Relaxed structures from a DFT study of interstitial O in amorphous Ga-Zn oxide (Ga:Zn = 5:1)

They can include metastable forms and reference structures, such as a clean host or a free molecule. Learned potentials proposed many of the starting structures, and made any amorphous part.

A periodic cell (Ga60O103Zn12), relaxed in r2SCAN:
175
Lattice="12.803 0 0 0 12.803 0 0 0 12.803" pbc="T T T"
O 7.671 9.29 0.031
O 0.391 2.126 0.06
O 2.394 8.179 0.071
Zn 11.859 10.618 0.11
Ga 9.537 3.148 0.246
Ga 2.409 9.971 0.246
O 10.095 1.423 0.361
Ga 3.927 7.231 0.362
O 5.332 0.252 0.589
O 7.622 6.338 0.572
O 9.008 11.768 0.597
Ga 2.125 2.193 0.754
O 10.999 4.259 0.753
O 10.479 9.293 0.824
O 12.646 7.276 0.878
O 5.526 4.255 1.04
Ga 7.125 12.477 0.954
Ga 5.846 2.139 1.162
Ga 7.014 7.949 1.151
O 11.941 12.258 1.274
O 2.289 0.37 1.355
O 1.063 10.511 1.432
O 3.851 10.529 1.402
O 8.285 3.578 1.534
Zn 1.157 5.925 1.553
O 5.217 8.037 1.598
Ga 8.717 10.132 1.628
Ga 3.979 12.375 1.603
Ga 7.094 5 1.695
Ga 10.175 12.695 1.744
O 3.102 6.143 1.817
O 7.31 1.269 2.029
Ga 11.44 8.124 1.953
O 4.371 2.255 2.231
O 1.926 3.358 2.175
Zn 3.821 4.186 2.21
O 6.984 11.157 2.25
Ga 0.768 12.376 2.205
Ga 10.947 5.047 2.442
O 8.11 8.598 2.541
O 10.314 6.81 2.716
Ga 4.466 9.276 2.786
O 9.842 11.056 2.823
O 12.706 5.272 2.898
Ga 8.64 2.369 2.965
O 0.104 1.153 3.113
Ga 1.234 9.608 3.089
O 9.961 1.031 3.152
O 7.368 5.801 3.274
O 2.766 8.635 3.316
O 4.598 12.585 3.332
O 12.481 8.706 3.38
O 10.056 3.865 3.455
Ga 3.404 6.658 3.623
Ga 1.252 2.525 3.669
Ga 8.992 7.57 3.819
O 1.226 11.378 3.793
Ga 4.366 1.503 3.909
O 4.341 4.999 3.908
Ga 6.199 11.642 3.872
O 4.912 7.654 4.208
O 5.167 10.138 4.296
Ga 11.385 0.902 4.372
O 2.786 2.142 4.634
Ga 6.326 6.488 4.564
Ga 9.744 10.634 4.571
O 8.172 2.697 4.738
Ga 0.319 5.222 4.676
O 1.926 6.172 4.691
O 10.126 8.823 4.861
O 5.416 2.52 5.012
O 0.514 3.453 5.087
O 6.557 0.09 5.17
Ga 9.748 3.6 5.244
O 7.828 7.412 5.216
Zn 11.947 8.067 5.232
O 7.989 10.699 5.228
O 10.782 11.981 5.282
Ga 1.415 12.242 5.392
Ga 4.709 4.172 5.519
O 0.041 0.643 5.611
O 10.935 2.252 5.56
O 11.963 6.141 5.731
Ga 4.54 9.048 5.757
O 3.027 0.046 5.903
Ga 6.986 1.85 5.879
O 5.787 5.571 6.076
O 0.911 8.484 6.147
Zn 7.817 9.003 6.223
Ga 2.068 7.029 6.306
O 9.639 4.837 6.531
Ga 2.987 1.96 6.573
Ga 12.546 2.399 6.595
O 3.787 7.526 6.551
O 3.328 10.245 6.615
Ga 7.371 11.893 6.596
O 0.624 11.298 6.828
O 3.519 3.77 6.858
Ga 11.709 12.104 6.86
O 5.968 8.673 7.02
O 8.111 0.703 7.089
Ga 1.637 9.804 7.206
Ga 3.998 12.072 7.242
O 6.664 3.103 7.3
Ga 11.288 5.377 7.402
O 5.692 11.406 7.374
Ga 5.475 6.792 7.478
O 4.375 1.219 7.647
O 1.401 1.739 7.557
O 11.443 1.037 7.725
Zn 8.088 4.473 7.739
O 12.286 3.826 7.78
O 1.732 6.107 7.828
O 7.948 10.464 7.874
O 7.194 6.178 8.184
O 11.958 7.005 8.347
O 10.891 11.151 8.3
Zn 3.156 4.834 8.449
O 9.514 8.298 8.53
Ga 6.163 9.992 8.535
Ga 5.537 2.343 8.551
Ga 8.476 1.288 8.808
O 9.115 2.98 8.775
O 2.878 11.929 8.777
Ga 1.372 0.363 8.904
O 4.42 6.32 8.929
Ga 0.855 7.255 8.922
O 1.409 9.089 8.922
Ga 9.46 10.122 8.873
O 12.074 1.093 9.051
O 10.169 5.412 9.071
Ga 7.97 7.434 9.192
Zn 0.417 3.126 9.408
O 6.743 1.284 9.507
O 6.598 8.534 9.635
Ga 10.614 7.119 9.658
O 0.371 11.766 9.667
Ga 11.319 12.302 9.767
O 9.468 0.166 9.88
O 4.597 3.25 9.887
O 2.068 4.116 9.923
Ga 10.143 3.824 10.009
O 5.421 10.722 10.136
O 1.582 1.533 10.276
Ga 1.211 10.311 10.319
Ga 3.916 11.721 10.335
Ga 3.188 2.264 10.604
Ga 5.105 6.558 10.586
O 1.151 6.86 10.696
O 9.205 10.289 10.688
O 4.292 0.629 10.803
O 11.795 3.487 10.768
O 8.836 7.103 10.784
O 6.259 5.197 11.008
Ga 6.086 0.907 11.191
O 11.292 7.859 11.16
Ga 2.066 5.326 11.272
Zn 6.296 9.429 11.399
O 2.686 10.819 11.382
O 9.053 3.943 11.502
Ga 9.089 12.007 11.466
Zn 8.033 5.573 11.628
O 11.139 12.052 11.593
O 3.798 5.67 11.838
O 5.121 7.899 11.815
O 0.363 9.665 11.804
O 7.304 12.51 11.85
Ga 5.125 3.993 11.869
Zn 9.533 8.677 11.866
Ga 0.168 7.815 11.972
O 6.218 2.465 12.171
O 3.36 2.899 12.353
Zn 11.876 0.826 12.524
Ga 12.426 3.765 12.479
O 0.996 4.925 12.675

A periodic cell (Ga60O103Zn12), relaxed in HSE06:
175
Lattice="12.803 0 0 0 12.803 0 0 0 12.803" pbc="T T T"
O 7.671 9.282 0.032
O 0.393 2.132 0.056
O 2.41 8.194 0.074
Zn 11.849 10.628 0.101
Ga 9.539 3.156 0.258
Ga 2.421 9.978 0.251
O 10.092 1.432 0.371
Ga 3.928 7.236 0.363
O 5.337 0.245 0.604
O 7.604 6.331 0.576
O 9.01 11.77 0.596
Ga 2.119 2.19 0.755
O 11.005 4.255 0.765
O 10.482 9.294 0.827
O 12.646 7.287 0.867
O 5.524 4.239 1.035
Ga 7.13 12.478 0.958
Ga 5.847 2.127 1.163
Ga 7.019 7.946 1.156
O 11.941 12.261 1.276
O 2.292 0.372 1.359
O 1.072 10.519 1.426
O 3.852 10.538 1.41
O 8.285 3.574 1.542
Zn 1.154 5.934 1.546
O 5.221 8.052 1.588
Ga 8.721 10.134 1.622
Ga 3.98 12.38 1.612
Ga 7.086 4.988 1.692
Ga 10.175 12.695 1.745
O 3.105 6.152 1.821
Ga 11.446 8.127 1.948
O 7.317 1.27 2.023
O 4.386 2.25 2.24
O 1.935 3.343 2.179
Zn 3.825 4.18 2.213
Ga 0.77 12.377 2.203
O 6.991 11.166 2.256
Ga 10.952 5.049 2.45
O 8.123 8.598 2.532
O 10.322 6.816 2.716
Ga 4.462 9.271 2.786
O 9.834 11.063 2.821
O 12.708 5.279 2.903
Ga 8.643 2.364 2.967
O 9.974 1.038 3.147
O 0.115 1.149 3.119
Ga 1.239 9.616 3.079
O 7.33 5.779 3.268
O 2.766 8.645 3.317
O 4.593 12.588 3.34
O 12.493 8.707 3.367
O 10.049 3.876 3.458
Ga 3.406 6.651 3.626
Ga 1.264 2.517 3.674
Ga 9.018 7.601 3.818
O 1.225 11.382 3.788
Ga 4.372 1.507 3.914
O 4.308 4.985 3.921
Ga 6.186 11.646 3.866
O 4.911 7.648 4.199
O 5.172 10.131 4.293
Ga 11.393 0.906 4.37
O 2.79 2.123 4.641
Ga 6.331 6.497 4.561
Ga 9.752 10.646 4.569
O 8.185 2.68 4.742
Ga 0.33 5.223 4.677
O 1.924 6.191 4.696
O 10.144 8.836 4.846
O 5.421 2.518 5.018
O 0.529 3.455 5.081
O 6.573 0.081 5.163
Ga 9.754 3.593 5.241
O 7.839 7.416 5.193
Zn 11.963 8.064 5.224
O 8.014 10.697 5.251
O 10.793 11.985 5.278
Ga 1.412 12.243 5.387
O 10.954 2.261 5.55
Ga 4.715 4.17 5.522
O 0.045 0.643 5.607
O 11.97 6.135 5.729
Ga 4.54 9.055 5.761
O 3.02 0.034 5.911
Ga 6.991 1.846 5.88
O 5.782 5.579 6.067
O 0.914 8.488 6.16
Zn 7.801 9.002 6.212
Ga 2.076 7.045 6.305
O 9.65 4.818 6.536
O 3.796 7.531 6.543
Ga 2.991 1.952 6.576
Ga 12.558 2.398 6.589
O 3.326 10.24 6.626
Ga 7.371 11.891 6.598
O 0.617 11.292 6.813
O 3.53 3.76 6.86
Ga 11.711 12.104 6.857
O 5.97 8.674 7.016
O 8.096 0.702 7.099
Ga 1.634 9.811 7.211
Ga 3.995 12.069 7.246
O 6.665 3.094 7.304
Ga 11.295 5.368 7.401
O 5.688 11.403 7.367
O 1.404 1.727 7.55
Ga 5.479 6.794 7.475
O 4.377 1.213 7.642
O 11.472 1.028 7.724
Zn 8.091 4.47 7.742
O 12.3 3.824 7.771
O 1.739 6.136 7.828
O 7.943 10.481 7.89
O 7.197 6.186 8.176
O 11.955 7 8.35
O 10.886 11.159 8.298
Zn 3.141 4.839 8.438
Ga 5.533 2.336 8.549
O 9.51 8.306 8.535
Ga 6.166 10.004 8.537
Ga 8.465 1.289 8.814
O 9.104 2.978 8.801
O 2.878 11.937 8.781
Ga 1.37 0.367 8.904
O 4.43 6.313 8.922
Ga 0.847 7.267 8.921
O 1.397 9.099 8.924
Ga 9.457 10.129 8.873
O 12.065 1.084 9.033
O 10.182 5.404 9.072
Ga 7.965 7.442 9.186
Zn 0.418 3.138 9.413
O 6.735 1.282 9.51
Ga 10.603 7.115 9.647
O 6.607 8.55 9.624
O 0.37 11.771 9.662
Ga 11.313 12.305 9.764
O 9.461 0.165 9.879
O 4.592 3.226 9.892
O 2.061 4.138 9.92
Ga 10.138 3.828 10.022
O 5.406 10.714 10.133
O 1.591 1.544 10.262
Ga 1.2 10.316 10.323
Ga 3.907 11.71 10.336
Ga 3.2 2.24 10.615
Ga 5.08 6.527 10.592
O 1.138 6.873 10.696
O 9.218 10.296 10.686
O 4.295 0.61 10.818
O 11.789 3.485 10.775
O 8.823 7.096 10.771
O 6.24 5.18 11.015
Ga 6.088 0.9 11.192
O 11.269 7.843 11.156
Ga 2.053 5.337 11.269
Zn 6.282 9.407 11.394
O 2.673 10.817 11.382
O 9.061 3.956 11.518
Ga 9.088 12.008 11.464
Zn 8.014 5.574 11.628
O 11.136 12.067 11.587
O 3.781 5.668 11.841
O 5.119 7.877 11.806
O 0.341 9.662 11.791
Ga 5.117 3.974 11.876
Zn 9.522 8.675 11.858
O 7.308 12.514 11.857
Ga 0.139 7.82 11.96
O 6.208 2.451 12.175
O 3.358 2.887 12.355
Zn 11.865 0.836 12.538
Ga 12.424 3.767 12.481
O 0.988 4.929 12.67

A periodic cell (Ga60O103Zn12, charge -1, net moment 1 μB), relaxed in r2SCAN:
175
Lattice="12.803 0 0 0 12.803 0 0 0 12.803" pbc="T T T"
O 0.347 2.158 0.014
O 7.66 9.29 0.034
O 2.418 8.177 0.094
Ga 2.4 9.972 0.201
Ga 9.569 3.17 0.287
Ga 3.956 7.241 0.373
O 5.347 0.257 0.548
O 10.065 1.448 0.513
O 7.618 6.322 0.538
O 9.008 11.772 0.6
Ga 2.072 2.2 0.719
O 11.031 4.288 0.777
O 10.46 9.286 0.801
O 12.633 7.298 0.857
Ga 7.158 12.491 0.934
O 5.542 4.239 1.035
Ga 5.854 2.159 1.144
Ga 7.031 7.937 1.144
O 11.941 12.274 1.163
O 2.273 0.374 1.306
O 1.079 10.507 1.402
O 3.859 10.539 1.354
Ga 3.968 12.392 1.545
O 8.334 3.615 1.592
Zn 1.174 6.021 1.576
O 5.236 8.034 1.616
Ga 8.733 10.143 1.628
Ga 7.101 5.005 1.692
Ga 10.214 12.707 1.743
O 3.127 6.146 1.833
Ga 11.431 8.137 1.943
O 7.314 1.289 2.007
Ga 0.738 12.368 2.134
O 4.368 2.251 2.199
O 1.908 3.322 2.177
Zn 3.797 4.172 2.203
O 6.994 11.171 2.234
Ga 10.977 5.032 2.484
O 8.131 8.598 2.531
O 10.325 6.797 2.718
Ga 4.454 9.3 2.752
O 9.892 11.037 2.826
O 12.736 5.322 2.912
Ga 8.678 2.334 2.966
O 0.071 1.113 3.102
Ga 1.243 9.611 3.051
O 9.949 0.958 3.232
O 7.384 5.841 3.253
O 2.776 8.636 3.311
O 4.585 12.589 3.278
O 12.504 8.686 3.363
O 10.181 3.776 3.503
Ga 3.435 6.646 3.636
Ga 1.214 2.482 3.663
O 1.219 11.379 3.745
Ga 9.013 7.576 3.815
Ga 6.175 11.651 3.829
Ga 4.358 1.502 3.873
O 4.383 4.989 3.886
O 4.928 7.654 4.226
O 5.165 10.141 4.267
Ga 11.384 0.842 4.443
O 2.793 2.171 4.601
Ga 6.361 6.51 4.566
Ga 9.79 10.622 4.58
O 8.193 2.683 4.734
Ga 0.34 5.19 4.687
O 1.968 6.122 4.711
O 10.167 8.803 4.853
O 5.422 2.505 4.984
O 6.562 0.067 5.133
O 0.443 3.409 5.066
O 7.86 7.423 5.221
Zn 11.979 8.03 5.22
O 8.04 10.676 5.238
Ga 9.798 3.508 5.286
O 10.844 11.929 5.346
Ga 1.437 12.223 5.348
Ga 4.762 4.178 5.5
O 0.092 0.642 5.601
O 10.902 2.115 5.74
Ga 4.564 9.023 5.736
O 3.064 0.028 5.824
O 12.004 6.113 5.761
Ga 6.985 1.837 5.862
O 5.824 5.578 6.063
O 0.934 8.431 6.162
Ga 2.089 6.982 6.325
Zn 7.875 8.992 6.267
Ga 3.048 1.982 6.508
O 9.659 4.808 6.506
O 3.803 7.505 6.559
O 3.365 10.214 6.613
Ga 7.373 11.865 6.567
Ga 12.587 2.303 6.654
O 3.579 3.796 6.848
O 0.681 11.232 6.762
Ga 11.776 12.008 6.94
O 5.986 8.663 7.004
O 8.072 0.691 7.064
Ga 1.679 9.763 7.193
Ga 3.994 12.071 7.204
O 6.665 3.097 7.287
Ga 11.275 5.326 7.42
O 5.692 11.401 7.353
O 1.493 1.823 7.473
Ga 5.496 6.79 7.474
O 4.404 1.209 7.579
O 12.258 3.752 7.8
Zn 8.14 4.47 7.786
O 1.747 6.109 7.872
O 7.949 10.437 7.874
O 12.063 0.666 8.09
O 7.204 6.169 8.178
O 10.91 11.093 8.348
O 11.938 6.931 8.383
Ga 5.513 2.349 8.521
Zn 3.224 4.849 8.456
O 9.506 8.26 8.53
Ga 6.156 9.991 8.522
O 2.814 11.965 8.707
Ga 1.251 0.412 8.761
Ga 8.367 1.296 8.788
O 9.073 2.95 8.757
O 4.453 6.343 8.941
Ga 0.828 7.271 8.927
O 1.33 9.133 8.924
Ga 9.482 10.098 8.883
O 10.134 5.297 9.071
Ga 7.953 7.441 9.19
Zn 0.49 3.306 9.399
O 6.659 1.257 9.505
O 6.558 8.519 9.629
Ga 10.566 7.002 9.674
Ga 11.282 12.611 9.65
O 9.351 0.089 9.755
O 0.329 11.942 9.801
O 4.57 3.243 9.856
Ga 10.246 3.615 10.016
O 2.143 4.198 9.951
O 1.483 1.65 10.11
O 5.375 10.729 10.106
Ga 1.098 10.395 10.299
Ga 3.845 11.72 10.267
O 11.076 1.761 10.507
Ga 3.122 2.283 10.559
Ga 5.154 6.582 10.595
O 11.981 3.97 10.736
O 1.147 6.904 10.708
O 9.053 10.217 10.67
O 4.209 0.625 10.785
O 8.806 7.058 10.776
O 6.268 5.177 10.994
O 11.238 7.834 11.14
Ga 6.013 0.872 11.204
Ga 2.087 5.398 11.303
O 2.638 10.81 11.331
Zn 6.307 9.462 11.385
Ga 9.067 11.945 11.41
O 9.122 3.884 11.5
O 11.01 12.018 11.483
Zn 8.064 5.487 11.6
Ga 5.105 3.987 11.84
O 5.153 7.915 11.832
O 0.313 9.674 11.784
O 7.305 12.513 11.825
O 3.836 5.69 11.853
Ga 0.101 7.832 11.945
Zn 9.49 8.647 11.855
O 6.191 2.459 12.139
Zn 11.72 0.94 12.318
O 3.329 2.884 12.319
Ga 12.481 3.852 12.5
O 1.091 4.958 12.745
Zn 11.762 10.67 12.794

A periodic cell (Ga60O103Zn12, charge -1, net moment 1 μB), relaxed in HSE06:
175
Lattice="12.803 0 0 0 12.803 0 0 0 12.803" pbc="T T T"
O 0.345 2.163 0.007
O 7.658 9.281 0.036
O 2.435 8.191 0.096
Ga 2.413 9.978 0.208
Ga 9.572 3.173 0.297
Ga 3.958 7.243 0.375
O 10.063 1.451 0.516
O 7.602 6.315 0.545
O 5.35 0.249 0.564
O 9.008 11.772 0.599
Ga 2.063 2.198 0.715
O 11.036 4.28 0.785
O 12.634 7.303 0.847
O 10.463 9.286 0.807
Ga 7.16 12.49 0.937
O 5.541 4.221 1.03
Ga 5.855 2.144 1.144
Ga 7.034 7.933 1.15
O 11.941 12.274 1.173
O 2.275 0.377 1.311
O 1.09 10.515 1.401
O 3.86 10.549 1.363
O 8.333 3.608 1.597
Zn 1.172 6.018 1.566
O 5.238 8.047 1.608
Ga 8.735 10.145 1.624
Ga 3.968 12.398 1.557
Ga 7.094 4.991 1.69
Ga 10.211 12.707 1.743
O 3.129 6.154 1.837
Ga 11.438 8.135 1.938
O 7.322 1.287 2.001
Ga 0.741 12.369 2.136
O 4.383 2.245 2.209
O 1.918 3.307 2.178
Zn 3.802 4.165 2.206
O 6.999 11.178 2.24
Ga 10.982 5.034 2.487
O 8.142 8.597 2.524
O 10.332 6.801 2.718
Ga 4.45 9.297 2.752
O 9.879 11.046 2.826
O 12.737 5.325 2.915
Ga 8.68 2.328 2.967
Ga 1.247 9.619 3.046
O 0.085 1.108 3.115
O 9.966 0.968 3.224
O 7.347 5.824 3.246
O 2.776 8.646 3.311
O 4.582 12.592 3.289
O 12.514 8.688 3.351
O 10.173 3.789 3.503
Ga 3.437 6.639 3.638
Ga 1.229 2.477 3.665
O 1.216 11.382 3.744
Ga 9.036 7.604 3.814
Ga 6.164 11.654 3.827
Ga 4.366 1.507 3.88
O 4.353 4.976 3.898
O 4.924 7.649 4.221
O 5.168 10.134 4.263
Ga 11.392 0.847 4.443
O 2.798 2.154 4.609
Ga 6.365 6.518 4.564
Ga 9.796 10.635 4.58
O 8.205 2.666 4.736
Ga 0.349 5.193 4.686
O 1.964 6.141 4.714
O 10.182 8.818 4.839
O 5.429 2.505 4.99
O 6.577 0.06 5.13
O 0.459 3.414 5.057
O 7.87 7.427 5.2
Zn 11.993 8.032 5.214
Ga 9.802 3.505 5.279
O 8.062 10.677 5.259
O 10.851 11.937 5.344
Ga 1.432 12.223 5.347
Ga 4.767 4.176 5.504
O 0.092 0.641 5.607
O 10.92 2.126 5.729
Ga 4.563 9.027 5.738
O 3.054 0.018 5.835
O 12.009 6.111 5.756
Ga 6.991 1.834 5.864
O 5.819 5.587 6.055
O 0.938 8.438 6.173
Ga 2.096 6.998 6.324
Zn 7.859 8.993 6.256
Ga 3.05 1.977 6.513
O 9.669 4.793 6.508
Ga 12.602 2.314 6.643
O 3.811 7.509 6.553
O 3.364 10.21 6.622
Ga 7.373 11.866 6.572
O 3.588 3.787 6.849
O 0.673 11.226 6.751
Ga 11.778 12.014 6.939
O 5.987 8.665 6.998
O 8.063 0.692 7.073
Ga 1.676 9.771 7.2
Ga 3.989 12.069 7.209
O 6.668 3.089 7.29
O 5.687 11.4 7.349
Ga 11.28 5.324 7.416
O 1.492 1.816 7.468
Ga 5.501 6.794 7.472
O 4.405 1.204 7.575
O 12.273 3.758 7.788
Zn 8.145 4.469 7.786
O 1.753 6.135 7.871
O 7.942 10.449 7.884
O 12.068 0.656 8.1
O 7.205 6.178 8.172
O 10.902 11.093 8.339
Zn 3.213 4.856 8.446
O 11.938 6.93 8.384
Ga 5.514 2.341 8.519
O 9.5 8.268 8.534
Ga 6.157 10.002 8.523
O 2.813 11.972 8.711
Ga 1.242 0.415 8.763
Ga 8.372 1.296 8.794
O 9.068 2.954 8.785
O 4.463 6.336 8.936
Ga 0.823 7.28 8.928
O 1.325 9.139 8.926
Ga 9.473 10.105 8.882
O 10.137 5.304 9.062
Ga 7.948 7.447 9.186
Zn 0.491 3.322 9.403
O 6.663 1.258 9.505
O 6.566 8.535 9.617
Ga 11.278 12.587 9.645
Ga 10.559 7.008 9.66
O 9.354 0.086 9.756
O 0.328 11.935 9.798
O 4.568 3.219 9.859
O 2.144 4.212 9.949
Ga 10.24 3.642 10.029
O 1.492 1.655 10.1
O 5.36 10.721 10.102
Ga 1.094 10.393 10.306
Ga 3.838 11.713 10.268
O 11.067 1.747 10.51
Ga 3.131 2.262 10.562
Ga 5.128 6.548 10.602
O 11.972 3.972 10.733
O 1.137 6.911 10.709
O 9.064 10.222 10.67
O 4.216 0.608 10.793
O 8.795 7.052 10.766
O 6.249 5.157 11.003
O 11.221 7.822 11.136
Ga 6.019 0.867 11.198
Ga 2.076 5.403 11.3
O 2.63 10.808 11.334
Zn 6.292 9.438 11.38
Ga 9.065 11.947 11.407
O 9.128 3.898 11.517
O 11.008 12.021 11.483
Zn 8.045 5.491 11.601
Ga 5.096 3.965 11.848
O 5.153 7.89 11.824
Zn 9.479 8.645 11.849
O 0.296 9.668 11.778
O 7.307 12.516 11.832
O 3.82 5.687 11.857
Ga 0.077 7.833 11.934
O 6.181 2.443 12.143
Zn 11.719 0.93 12.339
O 3.325 2.873 12.316
Ga 12.473 3.853 12.49
O 1.084 4.954 12.738
Zn 11.755 10.672 12.794

A periodic cell (Ga60O103Zn12, charge -2), relaxed in r2SCAN:
175
Lattice="12.803 0 0 0 12.803 0 0 0 12.803" pbc="T T T"
Zn 11.685 10.657 0.027
O 0.435 2.11 0.071
O 2.348 8.219 0.07
Ga 2.369 10.014 0.241
Ga 9.524 3.128 0.259
O 10.079 1.407 0.38
Ga 3.837 7.24 0.4
O 7.477 6.334 0.504
O 5.369 0.253 0.576
O 9.024 11.776 0.574
Ga 2.147 2.175 0.814
O 11.017 4.151 0.782
O 10.38 9.337 0.844
Ga 6.827 7.999 0.889
Ga 7.2 12.497 0.907
O 12.551 7.462 0.979
Ga 5.858 2.108 1.202
O 5.486 4.285 1.157
O 11.926 12.238 1.237
O 2.296 0.342 1.348
O 3.875 10.535 1.363
O 1.104 10.519 1.499
O 8.323 3.63 1.591
Zn 1.046 6.119 1.593
O 5.109 8 1.607
Ga 3.994 12.375 1.571
Ga 7.096 5.028 1.698
Ga 8.713 10.127 1.701
Ga 10.177 12.71 1.803
O 3.014 6.156 1.87
O 7.354 1.292 2.025
O 4.325 2.237 2.187
O 1.892 3.31 2.241
Ga 11.263 8.184 2.202
O 6.958 11.176 2.188
Ga 0.746 12.345 2.22
Zn 3.725 4.183 2.302
O 7.845 8.576 2.334
Ga 10.955 4.98 2.445
O 10.134 6.605 2.361
Ga 4.479 9.311 2.766
O 12.686 5.333 2.935
O 9.733 11.185 2.865
Ga 8.717 2.395 3.014
O 0.093 1.098 3.128
Ga 1.257 9.593 3.14
O 10.045 1.089 3.204
O 7.404 5.845 3.272
O 4.599 12.6 3.309
Ga 8.782 7.39 3.441
O 2.823 8.654 3.364
O 12.642 8.55 3.498
O 10.158 3.797 3.552
Ga 3.419 6.683 3.655
O 10.099 8.712 3.697
Ga 1.176 2.481 3.755
O 1.189 11.369 3.84
Ga 6.202 11.669 3.801
Ga 4.336 1.513 3.883
O 4.405 5.029 3.913
O 4.955 7.659 4.248
O 5.219 10.149 4.264
Ga 11.402 0.85 4.546
Ga 9.955 10.412 4.538
O 2.806 2.205 4.631
Ga 6.388 6.536 4.616
Ga 0.33 5.235 4.702
O 8.211 2.718 4.777
O 1.993 6.122 4.764
O 5.468 2.513 4.927
O 6.706 0.049 5.084
O 0.415 3.465 5.105
O 7.947 7.438 5.12
O 10.954 11.944 5.208
Ga 9.831 3.53 5.344
O 8.207 10.612 5.287
Zn 12.051 8.11 5.396
Ga 1.351 12.265 5.431
Ga 4.802 4.175 5.51
O 0.185 0.823 5.639
Ga 4.628 9.017 5.738
O 10.88 2.122 5.843
O 12.024 6.168 5.802
O 3.014 0.018 5.853
Ga 7.002 1.82 5.851
O 10.883 9.504 6.049
O 5.886 5.566 6.091
Zn 7.938 8.953 6.222
O 1.083 8.401 6.291
Ga 2.175 6.923 6.406
Ga 3.048 1.983 6.524
Ga 7.489 11.845 6.533
O 9.682 4.846 6.558
O 3.884 7.489 6.599
O 3.46 10.209 6.653
Ga 11.615 11.043 6.692
Ga 12.548 2.283 6.814
O 3.614 3.796 6.842
O 0.665 11.178 6.808
O 6.069 8.649 6.974
O 8.077 0.709 7.089
O 6.677 3.116 7.249
Ga 4.043 12.085 7.176
Ga 1.792 9.772 7.261
O 5.746 11.408 7.256
Ga 11.327 5.39 7.438
O 4.508 1.192 7.457
Ga 5.498 6.781 7.513
O 1.57 1.886 7.591
Zn 8.092 4.493 7.705
O 12.286 3.836 7.849
O 7.953 10.516 7.943
O 1.798 6.079 7.963
O 7.201 6.168 8.238
O 11.967 7.037 8.395
O 10.835 11.188 8.35
O 12.183 1.105 8.543
Ga 5.503 2.369 8.468
Ga 6.166 10.029 8.463
Zn 3.21 4.718 8.551
O 9.474 8.303 8.591
O 2.866 12.004 8.692
Ga 1.258 0.433 8.811
Ga 8.406 1.348 8.788
O 9.094 3.024 8.762
Ga 9.452 10.133 8.929
O 4.434 6.306 8.965
Ga 0.869 7.29 8.957
O 1.447 9.122 8.993
O 10.209 5.422 9.131
Ga 7.928 7.464 9.243
O 6.695 1.387 9.514
Zn 0.364 3.054 9.469
Ga 11.347 12.577 9.548
O 6.525 8.56 9.59
O 0.343 11.813 9.633
O 4.424 3.263 9.662
Ga 10.598 7.143 9.686
O 9.483 0.302 9.831
Ga 10.126 3.82 10.029
O 1.98 4.124 10.034
O 5.343 10.775 10.039
O 1.548 1.502 10.286
Ga 1.137 10.383 10.345
Ga 3.842 11.793 10.271
Ga 3.12 2.313 10.584
Ga 5.059 6.536 10.634
O 9.199 10.357 10.721
O 4.268 0.681 10.799
O 11.736 3.373 10.83
O 1.047 6.916 10.764
O 8.769 7.086 10.827
O 6.14 5.12 11.062
Ga 6.057 0.972 11.199
O 11.209 7.945 11.181
Ga 1.96 5.384 11.326
Zn 6.188 9.516 11.298
O 2.655 10.87 11.373
Ga 9.163 12.104 11.435
O 9.015 3.922 11.517
O 11.157 12.179 11.451
Zn 7.953 5.524 11.602
O 0.314 9.74 11.848
O 7.366 12.647 11.811
O 3.711 5.71 11.899
O 5.138 7.882 11.863
Zn 9.428 8.72 11.901
Ga 0.051 7.892 12.047
Ga 5.016 4.049 12.087
O 6.145 2.521 12.212
O 3.341 2.939 12.356
Zn 11.884 0.837 12.515
Ga 12.444 3.73 12.512
O 0.907 5 12.748
O 7.545 9.348 12.664
